Relaxed structures from a DFT study of the reaction PH2* → PH* + H* (decomposition of an adsorbed fragment; the group's H moves to a surface Si atom that is three or more bonds from its site, and its P atom bonds to a surface Si atom that is bonded to its site) at neighbouring atoms of two dimers in one row (Si-PH2 and Si-H) on otherwise clean Si(001)-2×1

They can include metastable forms and reference structures, such as a clean host or a free molecule. Learned potentials proposed many of the starting structures, and made any amorphous part.

A slab (H35PSi112), relaxed in r2SCAN+rVV10 with the first 64 atoms held:
148
Lattice="15.3748 0 0 0 15.3748 0 0 0 25" pbc="T T F"
H 1.922 0.789 6
H 5.766 0.789 6
H 9.609 0.789 6
H 13.453 0.789 6
H 1.922 3.055 6
H 5.766 3.055 6
H 9.609 3.055 6
H 13.453 3.055 6
H 1.922 4.633 6
H 5.766 4.633 6
H 9.609 4.633 6
H 13.453 4.633 6
H 1.922 6.899 6
H 5.766 6.899 6
H 9.609 6.899 6
H 13.453 6.899 6
H 1.922 8.476 6
H 5.766 8.476 6
H 9.609 8.476 6
H 13.453 8.476 6
H 1.922 10.742 6
H 5.766 10.742 6
H 9.609 10.742 6
H 13.453 10.742 6
H 1.922 12.32 6
H 5.766 12.32 6
H 9.609 12.32 6
H 13.453 12.32 6
H 1.922 14.586 6
H 5.766 14.586 6
H 9.609 14.586 6
H 13.453 14.586 6
Si 1.922 1.922 6.968
Si 5.766 1.922 6.968
Si 9.609 1.922 6.968
Si 13.453 1.922 6.968
Si 1.922 5.766 6.968
Si 5.766 5.766 6.968
Si 9.609 5.766 6.968
Si 13.453 5.766 6.968
Si 1.922 9.609 6.968
Si 5.766 9.609 6.968
Si 9.609 9.609 6.968
Si 13.453 9.609 6.968
Si 1.922 13.453 6.968
Si 5.766 13.453 6.968
Si 9.609 13.453 6.968
Si 13.453 13.453 6.968
Si 0 1.922 8.327
Si 3.844 1.922 8.327
Si 7.687 1.922 8.327
Si 11.531 1.922 8.327
Si 0 5.766 8.327
Si 3.844 5.766 8.327
Si 7.687 5.766 8.327
Si 11.531 5.766 8.327
Si 0 9.609 8.327
Si 3.844 9.609 8.327
Si 7.687 9.609 8.327
Si 11.531 9.609 8.327
Si 0 13.453 8.327
Si 3.844 13.453 8.327
Si 7.687 13.453 8.327
Si 11.531 13.453 8.327
Si 3.899 0.003 9.675
Si 7.664 -0.001 9.681
Si 11.587 -0.001 9.684
Si 15.357 0.002 9.681
Si 3.863 3.844 9.688
Si 7.627 3.844 9.685
Si 11.544 3.841 9.687
Si 15.31 3.843 9.682
Si 3.909 7.685 9.678
Si 7.682 7.693 9.698
Si 11.589 7.691 9.69
Si 15.362 7.686 9.684
Si 3.862 11.53 9.682
Si 7.631 11.529 9.682
Si 11.553 11.53 9.681
Si 15.314 11.53 9.679
Si 1.949 0.002 10.938
Si 9.628 0.004 10.945
Si 1.89 3.845 10.94
Si 9.579 3.855 10.949
Si 1.958 7.683 10.938
Si 1.894 11.529 10.938
Si 9.589 11.51 10.94
Si 9.649 7.698 10.98
Si 5.781 0.014 11.126
Si 13.481 0.007 11.134
Si 13.423 3.844 11.139
Si 5.74 3.853 11.146
Si 5.789 7.677 11.137
Si 13.486 7.677 11.136
Si 5.74 11.523 11.136
Si 13.43 11.525 11.136
Si 9.613 13.436 12.245
Si 1.918 1.922 12.266
Si 9.602 1.923 12.275
Si 1.924 5.765 12.272
Si 9.591 5.764 12.285
Si 1.926 9.607 12.263
Si 9.604 9.636 12.321
Si 1.918 13.453 12.26
Si 5.761 1.925 12.548
Si 13.448 1.923 12.55
Si 5.756 9.598 12.54
Si 13.472 9.599 12.536
Si 5.731 13.464 12.515
Si 13.469 13.456 12.528
Si 5.785 5.768 12.566
Si 13.446 5.76 12.551
Si 7.76 13.43 13.739
Si 3.733 1.818 13.8
Si 11.418 1.825 13.801
Si 0.102 2.03 13.803
Si 7.779 2.055 13.815
Si 0.102 5.655 13.801
Si 7.82 5.732 13.806
Si 3.747 5.874 13.802
Si 11.42 5.864 13.804
Si 3.737 9.496 13.801
Si 11.478 9.455 13.83
Si 7.773 9.563 13.789
Si 0.115 9.71 13.796
Si 0.109 13.346 13.798
Si 3.726 13.566 13.799
Si 11.439 13.556 13.762
Si 0.99 0.002 14.534
Si 8.696 0.042 14.527
Si 2.853 3.849 14.536
Si 10.52 3.853 14.532
Si 0.989 7.68 14.538
Si 2.853 11.528 14.527
Si 10.735 11.498 14.559
Si 8.435 7.665 15.023
Si 8.387 11.515 14.955
Si 8.3 3.881 15.235
Si 10.915 15.363 15.237
Si 3.214 0.005 15.262
Si 0.628 3.843 15.261
Si 3.213 7.684 15.262
Si 10.869 7.661 15.254
Si 0.63 11.528 15.253
H 8.031 11.577 16.399
H 6.216 7.546 16.682
P 7.546 7.839 17.105
H 7.827 6.488 17.453

A slab (H37PSi112), relaxed in r2SCAN+rVV10 with the first 64 atoms held:
150
Lattice="15.3748 0 0 0 15.3748 0 0 0 25" pbc="T T F"
H 1.922 0.789 6
H 5.766 0.789 6
H 9.609 0.789 6
H 13.453 0.789 6
H 1.922 3.055 6
H 5.766 3.055 6
H 9.609 3.055 6
H 13.453 3.055 6
H 1.922 4.633 6
H 5.766 4.633 6
H 9.609 4.633 6
H 13.453 4.633 6
H 1.922 6.899 6
H 5.766 6.899 6
H 9.609 6.899 6
H 13.453 6.899 6
H 1.922 8.476 6
H 5.766 8.476 6
H 9.609 8.476 6
H 13.453 8.476 6
H 1.922 10.742 6
H 5.766 10.742 6
H 9.609 10.742 6
H 13.453 10.742 6
H 1.922 12.32 6
H 5.766 12.32 6
H 9.609 12.32 6
H 13.453 12.32 6
H 1.922 14.586 6
H 5.766 14.586 6
H 9.609 14.586 6
H 13.453 14.586 6
Si 1.922 1.922 6.968
Si 5.766 1.922 6.968
Si 9.609 1.922 6.968
Si 13.453 1.922 6.968
Si 1.922 5.766 6.968
Si 5.766 5.766 6.968
Si 9.609 5.766 6.968
Si 13.453 5.766 6.968
Si 1.922 9.609 6.968
Si 5.766 9.609 6.968
Si 9.609 9.609 6.968
Si 13.453 9.609 6.968
Si 1.922 13.453 6.968
Si 5.766 13.453 6.968
Si 9.609 13.453 6.968
Si 13.453 13.453 6.968
Si 0 1.922 8.327
Si 3.844 1.922 8.327
Si 7.687 1.922 8.327
Si 11.531 1.922 8.327
Si 0 5.766 8.327
Si 3.844 5.766 8.327
Si 7.687 5.766 8.327
Si 11.531 5.766 8.327
Si 0 9.609 8.327
Si 3.844 9.609 8.327
Si 7.687 9.609 8.327
Si 11.531 9.609 8.327
Si 0 13.453 8.327
Si 3.844 13.453 8.327
Si 7.687 13.453 8.327
Si 11.531 13.453 8.327
Si 3.904 0.002 9.678
Si 7.674 0.002 9.687
Si 11.588 -0.001 9.688
Si 15.353 0 9.688
Si 3.865 3.843 9.687
Si 7.631 3.845 9.687
Si 11.546 3.842 9.686
Si 15.315 3.842 9.679
Si 3.903 7.686 9.679
Si 7.663 7.688 9.681
Si 11.583 7.689 9.685
Si 15.355 7.687 9.685
Si 3.863 11.531 9.685
Si 7.635 11.529 9.684
Si 11.556 11.531 9.681
Si 15.315 11.532 9.68
Si 1.951 0 10.938
Si 1.893 3.843 10.939
Si 1.95 7.686 10.939
Si 9.624 7.698 10.943
Si 1.893 11.531 10.94
Si 9.595 11.522 10.942
Si 9.585 3.847 10.954
Si 9.635 15.371 10.959
Si 5.79 0.009 11.132
Si 5.742 3.847 11.146
Si 13.429 3.836 11.134
Si 5.785 7.682 11.135
Si 13.474 7.69 11.138
Si 5.744 11.529 11.136
Si 13.433 11.536 11.137
Si 13.475 15.371 11.149
Si 1.923 1.922 12.266
Si 9.61 1.924 12.289
Si 1.923 5.765 12.267
Si 9.578 5.778 12.259
Si 1.923 9.608 12.267
Si 9.611 9.611 12.268
Si 9.64 13.44 12.263
Si 1.922 13.454 12.266
Si 13.465 5.758 12.533
Si 5.762 9.605 12.538
Si 13.456 9.613 12.542
Si 5.752 13.46 12.529
Si 5.766 1.923 12.553
Si 13.452 1.922 12.556
Si 5.773 5.766 12.555
Si 13.443 13.451 12.56
Si 3.737 1.816 13.803
Si 11.43 1.811 13.827
Si 0.109 2.028 13.804
Si 7.787 2.038 13.825
Si 0.108 5.652 13.803
Si 7.811 5.716 13.794
Si 11.425 5.801 13.755
Si 3.741 5.873 13.799
Si 3.74 9.499 13.799
Si 7.801 9.608 13.764
Si 11.418 9.612 13.772
Si 0.106 9.716 13.799
Si 0.104 13.345 13.8
Si 7.79 13.418 13.754
Si 11.405 13.502 13.806
Si 3.737 13.564 13.801
Si 8.718 0.03 14.544
Si 2.853 3.846 14.535
Si 10.496 3.816 14.548
Si 0.987 7.686 14.534
Si 2.861 11.531 14.534
Si 0.995 15.372 14.535
Si 8.364 7.675 14.994
Si 10.771 7.698 14.994
Si 8.43 11.522 14.999
Si 10.836 11.543 14.992
Si 8.281 3.877 15.241
Si 10.93 15.347 15.243
Si 3.219 0.002 15.265
Si 0.629 3.84 15.267
Si 3.213 7.686 15.259
Si 0.637 11.531 15.254
H 11.32 7.673 16.381
H 7.868 11.55 16.379
H 11.356 11.522 16.391
H 6.254 7.634 16.765
P 7.615 7.85 17.128
H 7.842 6.478 17.428

A slab (H35PSi112), relaxed in r2SCAN+rVV10 with the first 64 atoms held:
148
Lattice="15.3748 0 0 0 15.3748 0 0 0 25" pbc="T T F"
H 1.922 0.789 6
H 5.766 0.789 6
H 9.609 0.789 6
H 13.453 0.789 6
H 1.922 3.055 6
H 5.766 3.055 6
H 9.609 3.055 6
H 13.453 3.055 6
H 1.922 4.633 6
H 5.766 4.633 6
H 9.609 4.633 6
H 13.453 4.633 6
H 1.922 6.899 6
H 5.766 6.899 6
H 9.609 6.899 6
H 13.453 6.899 6
H 1.922 8.476 6
H 5.766 8.476 6
H 9.609 8.476 6
H 13.453 8.476 6
H 1.922 10.742 6
H 5.766 10.742 6
H 9.609 10.742 6
H 13.453 10.742 6
H 1.922 12.32 6
H 5.766 12.32 6
H 9.609 12.32 6
H 13.453 12.32 6
H 1.922 14.586 6
H 5.766 14.586 6
H 9.609 14.586 6
H 13.453 14.586 6
Si 1.922 1.922 6.968
Si 5.766 1.922 6.968
Si 9.609 1.922 6.968
Si 13.453 1.922 6.968
Si 1.922 5.766 6.968
Si 5.766 5.766 6.968
Si 9.609 5.766 6.968
Si 13.453 5.766 6.968
Si 1.922 9.609 6.968
Si 5.766 9.609 6.968
Si 9.609 9.609 6.968
Si 13.453 9.609 6.968
Si 1.922 13.453 6.968
Si 5.766 13.453 6.968
Si 9.609 13.453 6.968
Si 13.453 13.453 6.968
Si 0 1.922 8.327
Si 3.844 1.922 8.327
Si 7.687 1.922 8.327
Si 11.531 1.922 8.327
Si 0 5.766 8.327
Si 3.844 5.766 8.327
Si 7.687 5.766 8.327
Si 11.531 5.766 8.327
Si 0 9.609 8.327
Si 3.844 9.609 8.327
Si 7.687 9.609 8.327
Si 11.531 9.609 8.327
Si 0 13.453 8.327
Si 3.844 13.453 8.327
Si 7.687 13.453 8.327
Si 11.531 13.453 8.327
Si 3.901 0.003 9.678
Si 7.669 0.001 9.684
Si 11.585 -0.001 9.688
Si 15.353 0.001 9.686
Si 3.863 3.843 9.686
Si 7.628 3.845 9.685
Si 11.545 3.842 9.685
Si 15.316 3.842 9.678
Si 3.904 7.686 9.678
Si 7.666 7.688 9.684
Si 11.582 7.69 9.687
Si 15.357 7.687 9.684
Si 3.864 11.531 9.684
Si 7.64 11.528 9.689
Si 11.555 11.53 9.683
Si 15.317 11.532 9.679
Si 1.95 0.001 10.939
Si 1.892 3.843 10.94
Si 1.952 7.686 10.939
Si 1.895 11.532 10.94
Si 9.582 3.845 10.951
Si 9.627 7.692 10.954
Si 9.6 11.517 10.954
Si 9.629 15.369 10.955
Si 5.786 0.01 11.13
Si 13.475 0 11.145
Si 5.739 3.846 11.144
Si 13.429 3.836 11.131
Si 5.785 7.681 11.134
Si 13.476 7.689 11.135
Si 5.745 11.53 11.136
Si 13.435 11.539 11.135
Si 1.92 1.922 12.268
Si 9.602 1.92 12.28
Si 1.924 5.765 12.266
Si 9.574 5.77 12.267
Si 1.925 9.608 12.265
Si 9.608 9.604 12.29
Si 9.637 13.439 12.268
Si 1.92 13.454 12.266
Si 13.473 5.759 12.529
Si 5.758 9.605 12.537
Si 13.471 9.614 12.536
Si 5.749 13.464 12.527
Si 5.764 1.923 12.552
Si 13.452 1.925 12.552
Si 5.771 5.765 12.554
Si 13.45 13.455 12.554
Si 3.735 1.816 13.803
Si 11.424 1.821 13.811
Si 0.105 2.03 13.805
Si 7.784 2.042 13.821
Si 0.112 5.654 13.803
Si 7.803 5.709 13.797
Si 11.439 5.798 13.757
Si 3.741 5.872 13.8
Si 3.74 9.5 13.799
Si 7.788 9.607 13.773
Si 11.448 9.615 13.78
Si 0.113 9.72 13.8
Si 0.106 13.346 13.8
Si 7.784 13.423 13.753
Si 11.418 13.525 13.799
Si 3.735 13.567 13.8
Si 0.989 0 14.538
Si 8.714 0.035 14.54
Si 2.853 3.846 14.537
Si 10.493 3.824 14.541
Si 0.988 7.687 14.535
Si 2.859 11.533 14.531
Si 10.751 7.695 14.935
Si 10.815 11.555 14.916
Si 8.349 7.67 14.993
Si 8.425 11.525 14.993
Si 8.277 3.875 15.248
Si 10.929 15.365 15.235
Si 3.214 0.003 15.263
Si 0.629 3.842 15.267
Si 3.213 7.686 15.258
Si 0.636 11.534 15.259
H 7.885 11.558 16.382
H 6.248 7.645 16.763
P 7.612 7.837 17.13
H 7.816 6.458 17.416

A slab (H35PSi112), relaxed in r2SCAN+rVV10 with the first 64 atoms held:
148
Lattice="15.3748 0 0 0 15.3748 0 0 0 25" pbc="T T F"
H 1.922 0.789 6
H 5.766 0.789 6
H 9.609 0.789 6
H 13.453 0.789 6
H 1.922 3.055 6
H 5.766 3.055 6
H 9.609 3.055 6
H 13.453 3.055 6
H 1.922 4.633 6
H 5.766 4.633 6
H 9.609 4.633 6
H 13.453 4.633 6
H 1.922 6.899 6
H 5.766 6.899 6
H 9.609 6.899 6
H 13.453 6.899 6
H 1.922 8.476 6
H 5.766 8.476 6
H 9.609 8.476 6
H 13.453 8.476 6
H 1.922 10.742 6
H 5.766 10.742 6
H 9.609 10.742 6
H 13.453 10.742 6
H 1.922 12.32 6
H 5.766 12.32 6
H 9.609 12.32 6
H 13.453 12.32 6
H 1.922 14.586 6
H 5.766 14.586 6
H 9.609 14.586 6
H 13.453 14.586 6
Si 1.922 1.922 6.968
Si 5.766 1.922 6.968
Si 9.609 1.922 6.968
Si 13.453 1.922 6.968
Si 1.922 5.766 6.968
Si 5.766 5.766 6.968
Si 9.609 5.766 6.968
Si 13.453 5.766 6.968
Si 1.922 9.609 6.968
Si 5.766 9.609 6.968
Si 9.609 9.609 6.968
Si 13.453 9.609 6.968
Si 1.922 13.453 6.968
Si 5.766 13.453 6.968
Si 9.609 13.453 6.968
Si 13.453 13.453 6.968
Si 0 1.922 8.327
Si 3.844 1.922 8.327
Si 7.687 1.922 8.327
Si 11.531 1.922 8.327
Si 0 5.766 8.327
Si 3.844 5.766 8.327
Si 7.687 5.766 8.327
Si 11.531 5.766 8.327
Si 0 9.609 8.327
Si 3.844 9.609 8.327
Si 7.687 9.609 8.327
Si 11.531 9.609 8.327
Si 0 13.453 8.327
Si 3.844 13.453 8.327
Si 7.687 13.453 8.327
Si 11.531 13.453 8.327
Si 3.899 0 9.678
Si 7.67 0 9.688
Si 11.57 0 9.696
Si 15.348 0 9.689
Si 3.869 3.843 9.687
Si 7.644 3.842 9.688
Si 11.554 3.841 9.681
Si 15.321 3.843 9.676
Si 3.899 7.688 9.678
Si 7.669 7.689 9.686
Si 11.57 7.689 9.694
Si 15.347 7.688 9.689
Si 3.865 11.532 9.684
Si 7.635 11.532 9.678
Si 11.562 11.531 9.671
Si 15.323 11.531 9.673
Si 1.946 -0.001 10.94
Si 1.897 3.845 10.938
Si 1.947 7.687 10.94
Si 1.896 11.53 10.938
Si 9.601 11.532 10.92
Si 9.601 3.834 10.955
Si 9.617 7.698 10.974
Si 9.617 15.373 10.98
Si 5.782 -0.001 11.131
Si 5.751 3.843 11.141
Si 13.438 3.842 11.127
Si 5.783 7.69 11.13
Si 13.464 7.69 11.145
Si 5.747 11.531 11.134
Si 13.442 11.531 11.12
Si 13.465 15.373 11.146
Si 1.92 1.923 12.263
Si 9.61 1.925 12.304
Si 1.92 5.765 12.265
Si 9.608 5.755 12.269
Si 1.92 9.609 12.265
Si 9.609 9.64 12.267
Si 9.609 13.43 12.262
Si 1.92 13.451 12.265
Si 5.75 1.916 12.545
Si 13.468 1.928 12.546
Si 5.751 5.77 12.541
Si 13.466 5.757 12.541
Si 5.757 9.611 12.54
Si 13.46 9.624 12.54
Si 13.463 13.441 12.54
Si 5.757 13.453 12.539
Si 3.731 1.815 13.801
Si 7.772 1.917 13.798
Si 11.447 1.921 13.798
Si 0.113 2.032 13.803
Si 0.109 5.654 13.803
Si 7.79 5.747 13.767
Si 11.427 5.744 13.766
Si 3.732 5.878 13.802
Si 3.735 9.501 13.798
Si 0.106 9.719 13.8
Si 7.797 9.653 13.767
Si 11.421 9.659 13.767
Si 0.107 13.339 13.801
Si 7.796 13.42 13.762
Si 11.423 13.416 13.763
Si 3.736 13.56 13.8
Si 2.854 3.847 14.536
Si 0.985 7.688 14.531
Si 2.854 11.531 14.534
Si 0.984 15.371 14.532
Si 8.437 3.839 14.933
Si 10.765 3.84 14.928
Si 8.437 7.701 14.859
Si 10.792 7.702 14.857
Si 8.456 15.351 14.885
Si 10.776 15.351 14.888
Si 8.403 11.536 15.028
Si 10.806 11.537 15.031
Si 3.208 -0.001 15.255
Si 0.63 3.844 15.266
Si 3.206 7.691 15.258
Si 0.631 11.528 15.264
H 7.848 11.542 16.412
H 11.356 11.543 16.417
P 9.614 7.817 16.814
H 9.617 6.401 16.999

A slab (H35PSi112), relaxed in r2SCAN+rVV10 with the first 64 atoms held:
148
Lattice="15.3748 0 0 0 15.3748 0 0 0 25" pbc="T T F"
H 1.922 0.789 6
H 5.766 0.789 6
H 9.609 0.789 6
H 13.453 0.789 6
H 1.922 3.055 6
H 5.766 3.055 6
H 9.609 3.055 6
H 13.453 3.055 6
H 1.922 4.633 6
H 5.766 4.633 6
H 9.609 4.633 6
H 13.453 4.633 6
H 1.922 6.899 6
H 5.766 6.899 6
H 9.609 6.899 6
H 13.453 6.899 6
H 1.922 8.476 6
H 5.766 8.476 6
H 9.609 8.476 6
H 13.453 8.476 6
H 1.922 10.742 6
H 5.766 10.742 6
H 9.609 10.742 6
H 13.453 10.742 6
H 1.922 12.32 6
H 5.766 12.32 6
H 9.609 12.32 6
H 13.453 12.32 6
H 1.922 14.586 6
H 5.766 14.586 6
H 9.609 14.586 6
H 13.453 14.586 6
Si 1.922 1.922 6.968
Si 5.766 1.922 6.968
Si 9.609 1.922 6.968
Si 13.453 1.922 6.968
Si 1.922 5.766 6.968
Si 5.766 5.766 6.968
Si 9.609 5.766 6.968
Si 13.453 5.766 6.968
Si 1.922 9.609 6.968
Si 5.766 9.609 6.968
Si 9.609 9.609 6.968
Si 13.453 9.609 6.968
Si 1.922 13.453 6.968
Si 5.766 13.453 6.968
Si 9.609 13.453 6.968
Si 13.453 13.453 6.968
Si 0 1.922 8.327
Si 3.844 1.922 8.327
Si 7.687 1.922 8.327
Si 11.531 1.922 8.327
Si 0 5.766 8.327
Si 3.844 5.766 8.327
Si 7.687 5.766 8.327
Si 11.531 5.766 8.327
Si 0 9.609 8.327
Si 3.844 9.609 8.327
Si 7.687 9.609 8.327
Si 11.531 9.609 8.327
Si 0 13.453 8.327
Si 3.844 13.453 8.327
Si 7.687 13.453 8.327
Si 11.531 13.453 8.327
Si 3.898 0 9.677
Si 7.669 0.001 9.689
Si 11.565 0.001 9.699
Si 15.347 0 9.688
Si 3.869 3.843 9.685
Si 7.642 3.842 9.685
Si 11.561 3.842 9.674
Si 15.325 3.843 9.673
Si 3.898 7.687 9.677
Si 7.67 7.688 9.69
Si 11.564 7.688 9.7
Si 15.347 7.688 9.689
Si 3.868 11.531 9.685
Si 7.638 11.531 9.681
Si 11.562 11.531 9.672
Si 15.325 11.531 9.673
Si 1.946 0 10.938
Si 1.899 3.844 10.939
Si 9.608 3.837 10.936
Si 1.946 7.687 10.939
Si 1.898 11.531 10.939
Si 9.604 11.53 10.925
Si 9.613 0.005 10.989
Si 9.614 7.688 10.991
Si 5.78 0.001 11.129
Si 13.464 0.001 11.146
Si 5.75 3.842 11.139
Si 13.443 3.843 11.12
Si 5.781 7.687 11.129
Si 13.463 7.687 11.145
Si 5.748 11.532 11.138
Si 13.443 11.532 11.119
Si 1.923 1.922 12.265
Si 9.607 1.942 12.296
Si 9.605 5.735 12.274
Si 1.922 5.765 12.266
Si 1.922 9.609 12.265
Si 9.606 9.64 12.28
Si 9.602 13.429 12.268
Si 1.921 13.453 12.265
Si 5.755 1.917 12.543
Si 13.468 1.934 12.541
Si 5.755 5.768 12.54
Si 13.466 5.751 12.536
Si 5.754 9.607 12.539
Si 13.466 9.623 12.537
Si 13.466 13.441 12.537
Si 5.753 13.458 12.54
Si 3.734 1.813 13.801
Si 7.783 1.948 13.786
Si 0.112 2.033 13.8
Si 11.444 1.958 13.791
Si 0.108 5.653 13.8
Si 7.79 5.729 13.772
Si 11.432 5.726 13.764
Si 3.736 5.877 13.801
Si 3.735 9.5 13.801
Si 0.109 9.719 13.8
Si 7.789 9.652 13.772
Si 11.434 9.657 13.772
Si 0.108 13.34 13.801
Si 7.788 13.435 13.77
Si 11.429 13.421 13.76
Si 3.733 13.564 13.801
Si 0.985 -0.001 14.533
Si 2.856 3.846 14.534
Si 0.986 7.686 14.532
Si 2.855 11.532 14.534
Si 8.44 7.689 14.846
Si 10.799 7.688 14.843
Si 10.761 15.372 14.846
Si 8.455 0.001 14.877
Si 8.391 3.844 15.034
Si 10.788 3.849 14.992
Si 8.389 11.542 15.027
Si 10.784 11.54 14.987
Si 3.207 0.001 15.261
Si 0.633 3.844 15.263
Si 3.209 7.688 15.262
Si 0.633 11.529 15.263
H 7.849 3.849 16.422
H 7.847 11.54 16.416
P 9.621 7.569 16.799
H 9.627 8.983 16.993

A slab (H35PSi112), relaxed in r2SCAN+rVV10 with the first 64 atoms held:
148
Lattice="15.3748 0 0 0 15.3748 0 0 0 25" pbc="T T F"
H 1.922 0.789 6
H 5.766 0.789 6
H 9.609 0.789 6
H 13.453 0.789 6
H 1.922 3.055 6
H 5.766 3.055 6
H 9.609 3.055 6
H 13.453 3.055 6
H 1.922 4.633 6
H 5.766 4.633 6
H 9.609 4.633 6
H 13.453 4.633 6
H 1.922 6.899 6
H 5.766 6.899 6
H 9.609 6.899 6
H 13.453 6.899 6
H 1.922 8.476 6
H 5.766 8.476 6
H 9.609 8.476 6
H 13.453 8.476 6
H 1.922 10.742 6
H 5.766 10.742 6
H 9.609 10.742 6
H 13.453 10.742 6
H 1.922 12.32 6
H 5.766 12.32 6
H 9.609 12.32 6
H 13.453 12.32 6
H 1.922 14.586 6
H 5.766 14.586 6
H 9.609 14.586 6
H 13.453 14.586 6
Si 1.922 1.922 6.968
Si 5.766 1.922 6.968
Si 9.609 1.922 6.968
Si 13.453 1.922 6.968
Si 1.922 5.766 6.968
Si 5.766 5.766 6.968
Si 9.609 5.766 6.968
Si 13.453 5.766 6.968
Si 1.922 9.609 6.968
Si 5.766 9.609 6.968
Si 9.609 9.609 6.968
Si 13.453 9.609 6.968
Si 1.922 13.453 6.968
Si 5.766 13.453 6.968
Si 9.609 13.453 6.968
Si 13.453 13.453 6.968
Si 0 1.922 8.327
Si 3.844 1.922 8.327
Si 7.687 1.922 8.327
Si 11.531 1.922 8.327
Si 0 5.766 8.327
Si 3.844 5.766 8.327
Si 7.687 5.766 8.327
Si 11.531 5.766 8.327
Si 0 9.609 8.327
Si 3.844 9.609 8.327
Si 7.687 9.609 8.327
Si 11.531 9.609 8.327
Si 0 13.453 8.327
Si 3.844 13.453 8.327
Si 7.687 13.453 8.327
Si 11.531 13.453 8.327
Si 3.904 0.002 9.678
Si 7.673 0.002 9.687
Si 11.586 -0.001 9.689
Si 15.353 0 9.688
Si 3.864 3.843 9.686
Si 7.628 3.843 9.682
Si 11.551 3.839 9.679
Si 15.317 3.841 9.678
Si 3.907 7.686 9.683
Si 7.671 7.687 9.69
Si 11.573 7.689 9.694
Si 15.353 7.687 9.688
Si 3.861 11.532 9.683
Si 7.631 11.531 9.678
Si 11.559 11.533 9.675
Si 15.316 11.533 9.678
Si 1.95 0 10.938
Si 1.894 3.844 10.939
Si 9.586 3.84 10.935
Si 1.951 7.687 10.94
Si 1.893 11.531 10.939
Si 9.594 11.53 10.923
Si 9.623 7.698 10.977
Si 9.633 15.37 10.961
Si 5.79 0.009 11.133
Si 5.742 3.845 11.144
Si 13.43 3.833 11.13
Si 5.791 7.682 11.144
Si 13.469 7.691 11.143
Si 5.742 11.531 11.132
Si 13.434 11.539 11.134
Si 13.474 15.37 11.148
Si 1.922 1.922 12.265
Si 9.604 1.927 12.281
Si 9.579 5.75 12.268
Si 1.924 5.765 12.267
Si 1.921 9.609 12.266
Si 9.607 9.639 12.275
Si 9.64 13.435 12.258
Si 1.921 13.454 12.266
Si 13.473 5.752 12.531
Si 5.758 9.614 12.541
Si 13.459 9.621 12.542
Si 5.751 13.46 12.53
Si 5.766 1.923 12.553
Si 13.453 1.921 12.553
Si 5.774 5.759 12.561
Si 13.443 13.451 12.56
Si 7.792 13.421 13.749
Si 3.735 1.817 13.802
Si 11.428 1.801 13.818
Si 0.109 2.027 13.802
Si 7.787 2.041 13.825
Si 0.112 5.652 13.804
Si 7.81 5.652 13.806
Si 11.437 5.749 13.76
Si 3.739 5.874 13.803
Si 3.736 9.501 13.8
Si 0.107 9.719 13.8
Si 7.794 9.655 13.774
Si 11.421 9.655 13.773
Si 0.105 13.343 13.799
Si 11.403 13.504 13.802
Si 3.735 13.565 13.802
Si 8.722 0.032 14.532
Si 2.851 3.847 14.537
Si 0.987 7.688 14.535
Si 2.856 11.532 14.534
Si 0.991 15.371 14.535
Si 10.485 3.787 14.563
Si 8.396 7.671 14.847
Si 10.752 7.693 14.851
Si 8.434 11.548 15.026
Si 10.836 11.564 15.017
Si 10.93 15.345 15.242
Si 3.215 0.003 15.263
Si 0.628 3.839 15.266
Si 8.272 3.849 15.291
Si 3.211 7.688 15.261
Si 0.633 11.532 15.259
H 11.364 11.549 16.412
H 7.866 11.579 16.404
P 9.578 7.802 16.804
H 9.564 6.387 16.994
